Relaxed structures from a DFT study of an ordered monolayer of the thiol C12H26S (R-SH → RS* + H*, R = dodecyl, H* on a surface anion) on bare Cu2O(111)

They can include metastable forms, forms that only their symmetry keeps from distorting, and reference structures, such as a clean host or a free molecule. Many lattices were held, and may come from another functional. Learned potentials proposed many of the starting structures, and made any amorphous part.

A slab (36 C, 32 Cu, 78 H, 16 O and 3 S atoms), relaxed in rev-vdW-DF2 with the first 24 atoms held:
165
Lattice="0 10.3618 0 -5.9824 0 0 0 0 42" pbc="T T F"
O -2.482 1.739 1
O -5.474 6.92 1
Cu -1.04 2.603 1.627
Cu -4.031 7.784 1.627
Cu -2.604 0.077 1.687
Cu -3.858 2.662 1.716
Cu -5.595 5.258 1.687
Cu -0.867 7.843 1.716
O -5.477 3.472 2.111
O -2.486 8.653 2.111
Cu -2.011 4.684 2.224
Cu -5.002 9.865 2.224
O -0.15 0.395 3.472
O -3.141 5.576 3.472
Cu -5.933 3.676 3.914
Cu -2.941 8.857 3.914
Cu -4.649 1.229 4.211
Cu -1.657 1.218 4.158
Cu -4.649 6.399 4.158
Cu -1.658 6.41 4.211
Cu -3.211 3.872 4.253
Cu -0.219 9.053 4.253
O -3.14 2.11 4.836
O -0.149 7.291 4.836
O -0.27 3.855 5.759
O -3.211 9.01 5.77
Cu -4.724 4.702 6.44
Cu -0.241 2.122 6.498
Cu -1.79 4.7 6.461
Cu -3.252 7.286 6.468
Cu -4.692 9.868 6.509
Cu -1.71 9.892 6.457
Cu -3.205 2.039 6.692
Cu -0.259 7.239 6.697
O -0.212 0.368 7.191
O -3.264 5.591 7.221
O -3.286 1.997 8.554
O -0.362 7.159 8.572
Cu -4.806 3.085 8.715
Cu -3.182 0.152 8.805
Cu -1.727 3.093 8.787
H -1.156 7.683 8.849
H -0.259 5.101 8.909
Cu -0.341 0.807 9.016
Cu -4.684 7.981 8.975
Cu -3.224 5.251 9.068
O -0.239 4.178 9.259
O -2.932 8.7 9.287
H -2.81 8.68 10.26
Cu -5.86 9.569 10.943
S -0.917 1.142 11.069
S -3.17 4.55 11.105
Cu -4.357 6.353 11.205
H -0.795 4.85 11.418
H -4.566 1.735 11.533
H -5.686 3.049 11.924
H -1.666 6.329 11.891
C -5.527 1.963 12.023
C -1.671 5.229 11.969
S -5.006 8.102 12.279
H -2.572 8.556 12.282
C -3.425 8.846 12.92
H -3.515 9.942 12.862
C -1.672 4.785 13.428
H -5.508 0.421 13.543
C -5.519 1.525 13.486
H -1.654 3.68 13.473
H -3.385 1.799 13.719
H -5.528 5.1 13.677
H -2.62 5.094 13.909
H -0.477 1.841 13.978
H -0.535 6.475 14.146
C -4.316 2.097 14.243
H -4.34 3.202 14.195
C -0.487 5.371 14.195
H -3.108 7.284 14.376
C -3.199 8.386 14.354
H -1.06 8.753 14.434
H -4.1 8.629 14.949
H -2.051 10.127 14.944
C -1.97 9.025 15.004
C -4.241 1.648 15.704
H -0.329 3.836 15.721
C -0.405 4.938 15.656
H -4.2 0.543 15.753
H -4.267 5.321 15.845
H -2.109 1.948 15.92
H -5.174 1.937 16.228
H -1.346 5.206 16.177
H -5.29 6.683 16.307
C -3.041 2.241 16.444
H -3.084 3.346 16.377
C -5.204 5.581 16.379
H -1.736 7.497 16.52
C -1.823 8.6 16.465
H -5.68 8.967 16.653
H -2.753 8.854 17.011
H -0.71 10.342 17.105
C -0.634 9.24 17.178
C -5.078 5.178 17.846
C -2.943 1.828 17.913
H -4.987 4.078 17.922
H -2.881 0.726 17.985
H -2.959 5.578 18.016
H -0.814 2.173 18.11
H -3.877 2.111 18.438
H -0.032 5.439 18.379
H -3.988 6.94 18.47
C -1.749 2.457 18.633
H -1.813 3.559 18.551
C -3.895 5.839 18.55
C -0.531 8.833 18.647
H -0.456 7.73 18.719
H -4.391 9.196 18.862
H -1.473 9.103 19.166
H -5.406 0.214 19.291
C -5.334 9.474 19.374
C -3.765 5.446 20.021
C -1.642 2.065 20.107
H -3.668 4.347 20.103
H -1.573 0.963 20.192
H -1.647 5.852 20.196
H -5.497 2.414 20.309
H -2.577 2.347 20.63
H -4.703 5.704 20.551
H -2.681 7.216 20.63
H -0.516 3.807 20.725
C -2.586 6.117 20.723
C -0.453 2.706 20.822
C -5.244 9.081 20.848
H -5.169 7.979 20.933
H -3.123 9.444 21.067
H -0.205 9.358 21.358
H -4.137 0.468 21.467
C -4.067 9.73 21.572
C -2.459 5.744 22.199
C -0.358 2.331 22.301
H -2.367 4.645 22.296
H -0.308 1.23 22.398
H -0.341 6.14 22.366
H -4.212 2.641 22.512
H -3.394 6.014 22.728
H -1.291 2.634 22.816
H -1.367 7.512 22.79
H -5.186 4.056 22.909
C -1.275 6.415 22.894
C -5.145 2.957 23.018
C -3.974 9.37 23.054
H -3.9 8.271 23.165
H -1.854 9.732 23.253
H -2.86 0.77 23.618
H -4.916 9.661 23.562
C -2.791 10.038 23.756
C -1.159 6.044 24.371
C -5.079 2.585 24.498
H -1.028 4.958 24.497
H -5.024 1.493 24.63
H -2.07 6.331 24.922
H -0.304 6.545 24.853
H -5.977 2.934 25.034
H -4.201 3.029 24.994
C -2.706 9.713 25.246
H -2.602 8.629 25.412
H -1.843 10.208 25.72
H -3.613 10.045 25.777

A slab (36 C, 32 Cu, 78 H, 16 O and 3 S atoms), relaxed in rev-vdW-DF2 with the first 24 atoms held:
165
Lattice="0 10.3618 0 -5.9824 0 0 0 0 42" pbc="T T F"
O -2.482 1.739 1
O -5.474 6.92 1
Cu -1.04 2.603 1.627
Cu -4.031 7.784 1.627
Cu -2.604 0.077 1.687
Cu -3.858 2.662 1.716
Cu -5.595 5.258 1.687
Cu -0.867 7.843 1.716
O -5.477 3.472 2.111
O -2.486 8.653 2.111
Cu -2.011 4.684 2.224
Cu -5.002 9.865 2.224
O -0.15 0.395 3.472
O -3.141 5.576 3.472
Cu -5.933 3.676 3.914
Cu -2.941 8.857 3.914
Cu -4.649 1.229 4.211
Cu -1.657 1.218 4.158
Cu -4.649 6.399 4.158
Cu -1.658 6.41 4.211
Cu -3.211 3.872 4.253
Cu -0.219 9.053 4.253
O -3.14 2.11 4.836
O -0.149 7.291 4.836
O -0.235 3.825 5.763
O -3.25 9.034 5.765
Cu -1.715 4.726 6.444
Cu -3.17 7.295 6.446
Cu -0.225 2.097 6.475
Cu -4.72 4.68 6.502
Cu -4.745 9.927 6.452
Cu -1.748 9.877 6.519
Cu -3.168 2.121 6.712
Cu -0.171 7.279 6.686
O -0.249 0.394 7.237
O -3.213 5.569 7.167
O -3.16 2.156 8.56
O -0.136 7.28 8.578
Cu -1.919 8.178 8.703
Cu -3.436 0.339 8.832
Cu -4.849 2.872 8.849
Cu -0.286 5.388 8.795
H -5.303 7.797 8.85
H -1.338 3.163 8.991
Cu -3.075 5.774 9.023
Cu -0.608 0.074 9.058
O -3.739 8.839 9.149
O -0.526 3.618 9.333
H -3.73 8.663 10.118
Cu -3.782 4.149 10.933
S -1.104 9.615 10.992
S -3.191 6.232 11.12
Cu -2.34 1.008 11.276
H -0.845 6.746 11.4
H -4.765 10.073 11.518
H -1.147 5.003 11.648
H -5.228 8.364 11.806
S -4.029 2.237 11.902
C -1.514 6.015 11.884
C -5.526 9.417 11.964
C -1.586 6.256 13.388
C -5.647 9.715 13.451
H -5.928 0.415 13.582
H -1.655 3.17 13.587
H -5.427 6.562 13.553
H -1.907 7.298 13.575
H -3.512 10.002 13.63
C -3.76 2.667 13.684
H -4.121 3.7 13.816
H -2.364 5.605 13.831
H -5.958 4.923 13.928
H -0.472 9.111 13.906
H -1.989 1.489 14.029
H -4.047 8.364 14.003
C -0.24 5.989 14.068
C -4.309 9.43 14.146
C -2.33 2.53 14.187
H -4.428 2.008 14.263
C -0.23 6.328 15.56
C -4.284 9.759 15.639
C -2.234 2.886 15.673
H -0.089 3.19 15.736
H -4.067 6.582 15.694
H -0.485 7.397 15.694
H -2.144 10.069 15.727
H -4.559 0.459 15.792
H -2.499 3.952 15.813
H -4.631 4.962 16.118
H -1.029 5.76 16.075
H -2.653 8.43 16.15
H -0.606 1.549 16.152
H -2.995 2.309 16.233
C -4.869 6.037 16.231
H -5.058 9.168 16.166
C -0.862 2.618 16.286
C -2.918 9.498 16.278
C -4.824 6.407 17.715
C -0.8 2.972 17.772
H -2.674 6.636 17.827
H -5.056 7.483 17.832
C -2.853 9.861 17.762
H -0.705 10.117 17.847
H -3.095 0.573 17.887
H -4.632 3.195 17.88
H -1.032 4.047 17.902
H -5.215 1.582 18.31
H -1.599 2.424 18.309
H -3.253 5.025 18.267
H -5.626 5.865 18.253
H -1.258 8.495 18.284
H -3.64 9.307 18.309
C -5.436 2.661 18.423
C -3.478 6.104 18.374
C -1.494 9.571 18.4
C -5.384 3.037 19.904
C -3.419 6.486 19.854
C -1.425 9.945 19.882
H -1.638 0.664 19.998
H -3.231 3.217 20.024
H -5.595 4.118 20.014
H -1.266 6.669 19.957
H -3.629 7.568 19.962
H -5.254 10.133 19.967
H -0.217 2.514 20.442
H -1.877 5.076 20.416
H -4.231 5.965 20.399
H -5.858 8.536 20.421
H -2.229 9.417 20.429
H -3.849 1.624 20.478
C -2.079 6.161 20.513
C -0.078 9.62 20.527
C -4.049 2.709 20.571
C -3.997 3.11 22.045
C -2.002 6.558 21.988
C -5.968 10.009 22.004
H -3.815 10.142 22.046
H -0.168 0.734 22.11
H -4.186 4.198 22.134
H -5.834 6.722 22.064
H -2.192 7.644 22.087
H -1.842 3.25 22.171
H -0.468 5.135 22.532
H -2.816 6.057 22.549
H -4.447 8.568 22.536
H -4.825 2.615 22.588
C -0.657 6.22 22.633
H -0.798 9.51 22.569
C -4.618 9.656 22.632
H -2.492 1.681 22.662
C -2.672 2.772 22.727
C -0.571 6.624 24.104
C -4.499 10.068 24.098
H -4.654 0.79 24.219
C -2.615 3.206 24.192
H -0.756 7.703 24.229
H -2.793 4.296 24.254
H -0.442 3.347 24.352
H -5.561 6.403 24.53
H -3.506 9.823 24.508
H -3.446 2.732 24.745
H -1.32 6.088 24.709
H -5.252 9.555 24.719
H -1.107 1.769 24.837
C -1.288 2.857 24.864
H -1.268 3.174 25.918

A slab (32 Cu and 16 O atoms), relaxed in rev-vdW-DF2 with the first 24 atoms held:
48
Lattice="0 10.3618 0 -5.9824 0 0 0 0 42" pbc="T T F"
O -2.482 1.739 1
O -5.474 6.92 1
Cu -1.04 2.603 1.627
Cu -4.031 7.784 1.627
Cu -2.604 0.077 1.687
Cu -3.858 2.662 1.716
Cu -5.595 5.258 1.687
Cu -0.867 7.843 1.716
O -5.477 3.472 2.111
O -2.486 8.653 2.111
Cu -2.011 4.684 2.224
Cu -5.002 9.865 2.224
O -0.15 0.395 3.472
O -3.141 5.576 3.472
Cu -5.933 3.676 3.914
Cu -2.941 8.857 3.914
Cu -4.649 1.229 4.211
Cu -1.657 1.218 4.158
Cu -4.649 6.399 4.158
Cu -1.658 6.41 4.211
Cu -3.211 3.872 4.253
Cu -0.219 9.053 4.253
O -3.14 2.11 4.836
O -0.149 7.291 4.836
O -0.281 3.874 5.751
O -3.283 9.035 5.753
Cu -0.252 2.106 6.361
Cu -4.715 4.743 6.358
Cu -1.759 9.879 6.432
Cu -1.774 4.719 6.487
Cu -3.271 7.323 6.505
Cu -4.756 9.912 6.498
Cu -3.462 2.199 6.695
Cu -0.347 7.326 6.687
O -0.284 0.405 7.165
O -3.252 5.593 7.206
Cu -1.373 1.232 8.495
O -4.014 2.392 8.51
O -0.594 7.44 8.539
Cu -4.396 5.589 8.741
Cu -2.117 8.434 8.936
Cu -3.731 0.604 8.976
Cu -4.96 8.262 8.956
Cu -5.579 3.259 9.074
Cu -2.502 3.269 9.144
Cu -0.791 5.707 9.153
O -3.584 9.268 9.602
O -1.041 4.06 9.877

A slab (12 C, 16 Cu, 26 H, 8 O and 1 S atoms), relaxed in rev-vdW-DF2 with the first 12 atoms held:
63
Lattice="2.9912 -5.1809 0 2.9912 5.1809 0 0 0 42" pbc="T T F"
O 3.5 1.739 1
Cu 1.951 -2.578 1.627
Cu 3.378 0.077 1.687
Cu 2.124 2.662 1.716
O 3.496 -1.709 2.111
Cu 0.98 -0.497 2.224
O 2.842 -4.786 3.472
Cu 3.041 -1.505 3.914
Cu 1.334 1.229 4.211
Cu 4.325 1.218 4.158
Cu 2.772 3.872 4.253
O 2.842 2.11 4.836
O 2.738 -1.355 5.767
Cu 1.258 -0.458 6.449
Cu 2.759 -3.083 6.469
Cu 4.211 -0.482 6.52
Cu 2.808 2.212 6.696
O 5.739 0.37 7.174
O 2.664 2.349 8.542
Cu 2.457 0.467 8.742
Cu 4.001 -2.059 8.863
Cu 2.829 -4.64 9.047
O 2.403 -1.27 9.516
Cu 4.031 2.047 9.846
H 2.523 -1.096 10.475
S 2.54 -4.068 11.128
H 4.539 -1.113 11.186
C 4.851 -0.395 11.963
H 0.834 -1.231 12.284
H 3.961 -0.09 12.539
H 2.188 2.117 12.644
C 2.904 4.144 12.869
C 2.403 2.827 13.467
H 0.194 -0.33 13.673
H 4.35 2.003 13.932
H 4.425 -2.182 13.977
H 2.624 0.174 14.254
C 3.388 2.194 14.45
C 2.864 0.894 15.062
H 3.617 2.914 15.26
H 4.8 0.051 15.548
H 1.901 1.096 15.574
H 3.095 -1.783 15.816
C 3.83 0.24 16.051
C 3.3 -1.069 16.637
H 4.049 0.95 16.872
H 2.323 -0.88 17.124
H 2.235 3.271 17.161
H 3.508 -3.737 17.414
C 4.248 -1.717 17.647
C 3.711 -3.022 18.235
H 4.455 -1.001 18.465
H 2.732 -2.83 18.718
H 2.649 1.335 18.773
H 0.949 -0.512 18.963
C 1.663 1.507 19.248
C 1.134 0.184 19.803
H 1.847 2.21 20.085
H 3.139 -4.824 20.275
H 3.068 -0.658 20.36
C 2.08 -0.469 20.811
H 1.687 -1.432 21.173
H 2.235 0.181 21.687

A slab (12 C, 16 Cu, 26 H, 8 O and 1 S atoms), relaxed in rev-vdW-DF2 with the first 12 atoms held:
63
Lattice="2.9912 -5.1809 0 2.9912 5.1809 0 0 0 42" pbc="T T F"
O 3.5 1.739 1
Cu 1.951 -2.578 1.627
Cu 3.378 0.077 1.687
Cu 2.124 2.662 1.716
O 3.496 -1.709 2.111
Cu 0.98 -0.497 2.224
O 2.842 -4.786 3.472
Cu 3.041 -1.505 3.914
Cu 1.334 1.229 4.211
Cu 4.325 1.218 4.158
Cu 2.772 3.872 4.253
O 2.842 2.11 4.836
O 2.774 -1.362 5.776
Cu 2.755 -3.093 6.467
Cu 1.275 -0.522 6.506
Cu 4.27 -0.495 6.486
Cu 2.676 2.022 6.687
O 2.777 -4.809 7.191
O 2.527 1.848 8.531
Cu 4.242 2.579 8.824
Cu 2.622 0.039 8.903
Cu 5.786 0.294 9.079
O 2.768 -1.734 9.556
Cu 1.999 3.233 9.754
H 2.613 -1.698 10.525
S 5.165 -0.207 11.096
H 2.058 0.898 11.652
H 1.15 -1.431 11.858
C 0.578 -0.572 12.248
C 1.49 0.608 12.558
H 0.879 1.487 12.838
H 4.054 1.606 13.195
H 3.076 4.261 13.172
H 3.026 -0.654 13.41
C 2.45 0.249 13.696
C 3.43 1.357 14.075
H 2.866 2.276 14.331
H 1.859 -0.036 14.589
H 3.016 -2.934 14.775
H 4.854 0.022 15.008
C 4.325 0.966 15.252
C 2.362 -3.152 15.642
H 1.84 -2.201 15.871
H 3.691 0.733 16.13
H 1.954 2.842 16.367
H 0.73 0.656 16.618
C 3.22 -3.561 16.839
C 4.274 -2.524 17.229
H 3.777 -1.555 17.435
H 2.562 -3.758 17.708
H 3.845 3.463 17.973
H 2.61 1.274 18.233
C 2.117 2.245 18.442
C 3.176 3.275 18.836
H 2.684 4.243 19.053
H 1.446 2.063 19.303
H 2.78 -1.114 19.571
H 4.496 1.88 19.832
C 4.017 2.855 20.043
C 2.093 -1.295 20.415
H 1.634 -0.327 20.677
H 3.349 2.683 20.908
H 2.697 -1.624 21.275

A slab (12 C, 16 Cu, 26 H, 8 O and 1 S atoms), relaxed in rev-vdW-DF2 with the first 12 atoms held:
63
Lattice="2.9912 -5.1809 0 2.9912 5.1809 0 0 0 42" pbc="T T F"
O 3.5 1.739 1
Cu 1.951 -2.578 1.627
Cu 3.378 0.077 1.687
Cu 2.124 2.662 1.716
O 3.496 -1.709 2.111
Cu 0.98 -0.497 2.224
O 2.842 -4.786 3.472
Cu 3.041 -1.505 3.914
Cu 1.334 1.229 4.211
Cu 4.325 1.218 4.158
Cu 2.772 3.872 4.253
O 2.842 2.11 4.836
O 2.767 -1.316 5.77
Cu 2.808 -3.027 6.523
Cu 1.276 -0.459 6.488
Cu 4.281 -0.478 6.465
Cu 2.908 2.062 6.693
O 2.765 -4.778 7.181
O 3.061 2.107 8.536
Cu 4.526 -1.991 8.789
Cu 1.604 -2.078 8.87
Cu 2.829 -4.562 9.048
O 3.059 -1.096 9.631
Cu 2.182 0.906 9.804
H 3.105 -1.402 10.564
H 3.149 3.569 10.935
S 3.424 -4.38 11.131
C 3.113 4.277 11.782
H 5.064 -0.895 12.154
H 2.114 -1.345 12.518
H 3.766 1.72 12.457
C 1.067 -1.363 12.882
C 3.693 2.399 13.33
H 2.629 2.379 13.639
H 1.029 -0.663 13.738
H 4.194 -0.233 14.05
H 2.63 -3.34 14.138
C 4.562 1.86 14.464
C 4.138 0.461 14.912
H 3.07 0.481 15.208
H 1.526 -2.629 15.328
H 4.643 -2.192 15.612
H 0.058 -0.1 15.785
C 4.969 -0.099 16.067
C 4.551 -1.511 16.481
H 3.475 -1.509 16.746
H 4.888 0.58 16.938
H 2.007 1.026 17.212
H 3.443 3.096 17.381
C 2.369 3.113 17.652
C 1.932 1.712 18.079
H 3.85 -3.449 18.355
H 2.288 3.803 18.514
H 2.449 -0.937 18.727
H 3.818 1.156 18.988
C 2.74 1.14 19.245
C 2.332 -0.288 19.615
H 1.253 -0.305 19.86
H 2.628 1.797 20.129
H 4.213 -0.862 20.562
C 3.132 -0.865 20.782
H 2.838 -1.904 21
H 2.98 -0.273 21.699
